Relaxed surfaces of Ag24Cd7O32 (I23)

Miller indices refer to the conventional cell with roughly a = 11.9 Å. A slab's termination, or an adsorbate's site, needn't be the most stable one. Unless it was free, the lattice is the bulk crystal's, which may come from another functional.

A (110) slab (48 Ag, 14 Cd and 64 O atoms), relaxed in r2SCAN with the first 67 atoms held:
126
Lattice="10.3101 0 0 -3.4367 9.7204 0 0 0 31.244" pbc="T T F"
Ag 4.317 0.592 11.424
Ag 4.287 4.227 11.421
Ag 7.724 5.474 11.387
Ag -2.591 9.116 11.428
O 0.977 1.381 12.178
O 6.128 1.347 12.268
O -0.797 6.218 12.253
O 4.38 6.152 12.289
Ag 2.586 7.271 12.448
O 5.993 8.475 12.413
Ag -0.852 2.424 12.483
Ag 0.851 4.88 12.484
Ag 4.311 9.711 12.476
O 7.817 3.76 12.621
O 0.94 8.58 12.645
O 2.639 3.758 12.696
Ag 2.569 1.805 13.522
Ag 6.023 3.063 13.51
Ag 6.022 6.701 13.515
Ag -0.868 7.911 13.531
O 4.376 2.237 14.546
O 2.642 0 14.57
Cd 5.1 0 14.57
O 7.38 0 14.57
O -0.881 2.491 14.57
Cd -1.7 4.808 14.57
O 0.65 4.872 14.595
Cd 3.437 4.86 14.57
O 5.752 4.889 14.585
O -2.46 6.958 14.57
O 2.691 7.053 14.555
Ag 7.747 1.819 15.609
Ag 0.845 3.024 15.618
Ag 0.88 6.699 15.63
Ag 4.311 7.911 15.626
O 2.664 3.741 16.445
O 7.777 3.746 16.495
O 0.94 8.623 16.52
Ag 2.569 0.005 16.657
Ag 4.317 2.429 16.657
Ag 5.993 4.862 16.693
Ag 7.719 7.301 16.665
O 5.993 8.475 16.728
O 6.128 1.321 16.888
O -0.773 6.227 16.873
O 4.34 6.18 16.852
O 0.977 1.381 16.963
Ag 9.458 0.596 17.713
Ag -0.88 4.268 17.717
Ag 2.556 5.451 17.719
Ag 2.586 9.107 17.753
O 9.189 2.429 18.747
Cd 5.174 7.316 18.734
O 4.087 2.446 18.757
Cd 6.873 2.43 18.779
Cd 1.737 2.456 18.825
O 6.1 4.613 18.811
O 0.903 4.654 18.782
Cd 0 7.29 18.779
O 2.316 7.263 18.796
O 7.524 7.263 18.777
O -0.797 9.465 18.762
O 4.38 9.529 18.802
Ag 4.287 0.613 19.806
Ag 4.282 4.256 19.846
Ag 7.754 5.453 19.842
Ag -2.586 9.087 19.839
Ag 7.795 1.653 7.289
Ag 4.231 8.087 7.327
Ag 6.016 4.904 8.218
Ag -2.532 7.258 8.206
O 6.125 8.541 8.232
Ag 2.565 0.036 8.301
Ag 4.297 2.495 8.256
O 7.71 3.636 8.283
O 0.8 8.563 8.328
O 5.992 1.256 8.439
O 2.634 3.68 8.38
O 0.884 1.241 8.483
O -0.869 6.05 8.461
O 4.319 6.178 8.507
Ag -0.899 4.21 9.241
Ag 9.48 0.562 9.273
Ag 2.565 5.455 9.273
Ag 2.482 9.107 9.271
Cd -0.021 7.259 10.142
Cd 1.703 2.467 10.171
Cd 6.866 2.434 10.266
O 9.245 2.376 10.305
O 0.879 4.701 10.284
O 2.354 7.284 10.293
Cd 5.189 7.315 10.324
O 4.32 9.544 10.271
O 7.537 7.302 10.448
O 4.09 2.395 10.491
O 6.066 4.624 10.476
O -0.791 9.49 10.529
O 0.986 1.3 20.561
O 6.162 1.336 20.648
O 4.311 6.247 20.594
O -0.818 6.278 20.746
Ag 7.801 0.11 20.816
Ag -0.709 2.47 20.852
O 2.601 3.593 20.911
Ag 2.52 7.359 20.881
O 5.949 8.592 20.883
O 7.884 3.678 20.981
O 0.828 8.569 20.953
Ag 0.894 4.926 21.081
Ag 5.872 6.769 21.842
Ag 2.59 1.807 21.937
Ag 6.1 3.064 21.888
Ag -0.967 8.013 21.915
O 7.899 0.403 22.768
O 4.497 1.982 22.779
O 0.113 2.189 22.763
O 6.068 4.954 22.811
O 2.224 0.064 22.885
Cd 5.57 0.107 22.88
O 7.478 7.558 22.874
O 2.627 7.71 22.885
Cd 10.164 0.021 22.968
Cd 7.965 5.445 23.58
Ag 1.039 6.644 23.597
Ag -0.058 3.923 23.691
O -0.511 5.703 24.545

A (110) slab (48 Ag, 14 Cd and 64 O atoms), relaxed in r2SCAN with the first 62 atoms held:
126
Lattice="10.3101 0 0 -3.4367 9.7204 0 0 0 30.2219" pbc="T T F"
O 4.087 2.403 11.431
Cd 6.873 2.43 11.434
O 6.076 4.604 11.417
Cd 0 7.29 11.434
O 2.316 7.289 11.402
O 7.524 7.306 11.412
O 4.34 9.514 11.436
O 9.189 2.403 11.451
O 0.944 4.669 11.456
Cd 5.174 7.316 11.479
O -0.773 9.473 11.466
Ag 4.317 0.592 12.496
Ag 4.287 4.227 12.494
Ag 7.724 5.474 12.46
Ag -2.591 9.116 12.5
O 6.128 1.347 13.34
O 0.977 1.381 13.25
O -0.797 6.218 13.325
O 4.38 6.152 13.361
Ag 2.586 7.271 13.52
O 5.993 8.475 13.485
Ag 4.311 9.711 13.548
Ag -0.852 2.424 13.556
Ag 0.851 4.88 13.557
O 7.817 3.76 13.693
O 0.94 8.58 13.718
O 2.639 3.758 13.768
Ag 2.569 1.805 14.595
Ag 6.023 3.063 14.583
Ag 6.022 6.701 14.587
Ag -0.868 7.911 14.604
O 2.642 0 15.643
Cd 5.1 0 15.643
O 7.38 0 15.643
O 4.376 2.237 15.618
O -0.881 2.491 15.643
Cd -1.7 4.808 15.643
Cd 3.437 4.86 15.643
O -2.46 6.958 15.643
O 2.691 7.053 15.628
O 0.65 4.872 15.668
O 5.752 4.889 15.658
Ag 7.747 1.819 16.682
Ag 0.845 3.024 16.691
Ag 0.88 6.699 16.703
Ag 4.311 7.911 16.698
O 2.664 3.741 17.517
O 7.777 3.746 17.568
O 0.94 8.623 17.593
Ag 2.569 0.005 17.73
Ag 4.317 2.429 17.729
Ag 7.719 7.301 17.738
Ag 5.993 4.862 17.766
O 5.993 8.475 17.8
O -0.773 6.227 17.946
O 4.34 6.18 17.925
O 6.128 1.321 17.96
O 0.977 1.381 18.036
Ag 9.458 0.596 18.785
Ag -0.88 4.268 18.789
Ag 2.556 5.451 18.792
Ag 2.586 9.107 18.826
O 1.636 0.269 6.532
O 7.698 0.025 7.235
Cd 9.89 0.321 7.155
O -1.075 9.174 7.311
Cd 1.824 9.678 7.316
O 4.52 1.902 7.447
O -0.828 2.565 7.354
Cd -1.5 4.77 7.383
O 0.699 4.928 7.385
O 2.491 7.602 7.387
O 7.008 5.864 7.632
Ag 7.675 1.894 8.317
Ag 0.949 3.094 8.289
Ag 4.309 7.97 8.269
Ag 0.923 6.713 8.373
O 6.112 8.61 8.991
Ag -2.521 7.324 9.158
O 7.697 3.712 9.338
Ag 6.164 5.052 9.343
O 0.824 8.525 9.34
Ag -0.913 9.659 9.331
O 0.94 1.323 9.396
Ag 4.325 2.31 9.358
O 2.651 3.513 9.356
O -0.728 6.169 9.483
O 4.48 6.327 9.538
O 6.078 1.297 9.615
Ag 9.434 0.591 10.326
Ag 2.652 5.431 10.335
Ag -0.858 4.247 10.433
Ag 2.537 9.098 10.439
Cd 1.729 2.447 11.365
O 9.233 2.418 19.714
O 0.906 4.642 19.752
O 2.329 7.261 19.75
O 4.363 9.567 19.785
O 4.055 2.406 19.888
O 6.087 4.596 19.885
O 7.546 7.258 19.905
Cd 5.173 7.369 19.893
O -0.814 9.469 19.868
Cd 6.926 2.379 19.969
Cd 1.693 2.474 19.966
Cd 0.015 7.26 19.964
Ag 4.282 0.547 20.93
Ag 4.271 4.259 20.916
Ag 7.742 5.393 20.948
Ag -2.596 9.111 20.947
O 4.404 6.172 21.695
O 0.979 1.279 21.788
O 6.019 1.265 21.785
O -0.836 6.135 21.798
Ag -0.787 2.439 22.042
O 7.782 3.608 21.995
O 2.605 3.769 22.01
Ag 2.646 7.33 22.022
O 0.901 8.5 21.993
O 6.045 8.617 22.029
Ag 7.745 0.061 22.069
Ag 0.875 4.928 22.054
Ag 2.815 1.819 22.923
Ag 5.859 3.137 22.924
Ag 6.201 6.639 22.897
Ag -0.994 7.996 22.949

A (100) slab (48 Ag, 14 Cd and 64 O atoms), relaxed in r2SCAN with the first 43 atoms held:
126
Lattice="11.9051 0 0 0 11.9051 0 0 0 26.5895" pbc="T T F"
Cd 0 0 11.838
Cd 5.953 0 11.838
Ag 4.465 2.996 11.843
Ag 7.44 2.996 11.832
Ag 10.428 2.976 11.812
Cd 0 5.953 11.838
Ag 1.477 8.929 11.812
Ag 4.465 8.909 11.832
Ag 7.44 8.909 11.843
Ag 1.477 2.976 11.863
Ag 10.428 8.929 11.863
O 1.336 1.315 13.198
O 7.267 1.36 13.173
O 10.545 4.617 13.153
O 1.36 7.288 13.153
O 4.638 10.545 13.173
O 10.569 10.59 13.198
Ag 8.929 0.026 13.315
Ag 2.996 5.947 13.325
Ag 8.909 5.958 13.325
Ag 2.976 11.879 13.315
O 4.322 1.599 13.433
O 10.309 1.631 13.437
O 4.427 4.427 13.363
O 7.478 7.478 13.363
O 1.596 10.274 13.437
O 7.583 10.306 13.433
O 7.644 4.261 13.529
O 1.599 4.357 13.468
O 10.306 7.548 13.468
O 4.261 7.644 13.529
Ag 5.927 1.477 14.814
Ag 11.9 1.487 14.833
Cd 8.961 2.944 14.846
Cd 3.008 3.008 14.782
Ag 5.947 4.465 14.794
Ag 11.879 4.476 14.814
Ag 0.026 7.43 14.814
Ag 5.958 7.44 14.794
Cd 8.897 8.897 14.782
Cd 2.944 8.961 14.846
Ag 0.005 10.418 14.833
Ag 5.978 10.428 14.814
Ag 2.985 0.001 7.551
O 4.392 1.478 7.594
O 7.572 1.515 7.575
O 10.309 1.51 7.638
O 1.611 1.556 7.558
O 10.295 10.349 7.558
O 1.596 10.395 7.638
O 4.333 10.39 7.575
O 7.513 10.427 7.594
Ag 8.92 11.904 7.551
Ag 0.179 4.36 8.67
Ag 11.726 7.545 8.67
Cd 3.001 2.774 8.771
Cd 8.904 9.132 8.771
Ag 0.032 1.432 8.886
Ag 5.996 1.422 8.878
Cd 8.958 2.793 8.853
Cd 2.947 9.112 8.853
Ag 5.909 10.483 8.878
Ag 11.873 10.473 8.886
Ag 5.848 4.539 9.809
Ag 6.058 7.366 9.809
O 7.837 4.371 9.943
O 4.068 7.534 9.943
O 3.842 4.351 9.958
O 8.063 7.554 9.958
O 10.388 4.256 10.083
O 1.517 7.65 10.083
Ag 9.166 5.865 10.152
Ag 2.739 6.04 10.152
O 7.44 1.495 10.34
O 1.515 1.58 10.304
O 10.39 10.325 10.304
O 4.465 10.41 10.34
Ag 2.985 0.036 10.404
O 4.619 1.405 10.43
O 7.286 10.5 10.43
Ag 8.92 11.869 10.404
O 10.565 1.33 10.467
O 1.293 4.693 10.534
O 10.612 7.212 10.534
O 1.34 10.575 10.467
O 10.252 4.435 16.047
O 1.653 7.47 16.047
O 4.368 4.389 16.1
Ag 3.014 5.946 16.15
Ag 8.891 5.959 16.15
O 7.537 7.516 16.1
O 1.639 1.627 16.176
O 1.527 4.51 16.162
O 7.461 4.469 16.166
O 4.444 7.436 16.166
O 10.378 7.395 16.162
O 10.266 10.278 16.176
O 10.373 1.547 16.293
O 1.532 10.359 16.293
Ag 2.901 0.003 16.43
Ag 9.004 11.902 16.43
O 7.521 1.487 16.454
O 4.384 10.418 16.454
O 4.466 1.414 16.609
O 7.44 10.491 16.609
Cd 5.953 0 17.345
Ag 1.561 3.041 17.763
Ag 10.395 3.022 17.795
Ag 1.51 8.883 17.795
Ag 10.344 8.864 17.763
Ag 4.438 3.035 17.946
Ag 7.497 3.046 17.891
Ag 4.408 8.859 17.891
Ag 7.467 8.87 17.946
Cd 0 5.953 19.121
O 1.582 4.509 19.197
O 10.337 4.524 19.196
Ag 8.938 5.949 19.173
Ag 2.967 5.956 19.173
O 1.568 7.381 19.196
O 10.323 7.396 19.197
O 4.364 4.543 19.317
O 7.547 4.524 19.304
Cd 5.953 5.953 19.277
O 4.358 7.381 19.304
O 7.541 7.362 19.317
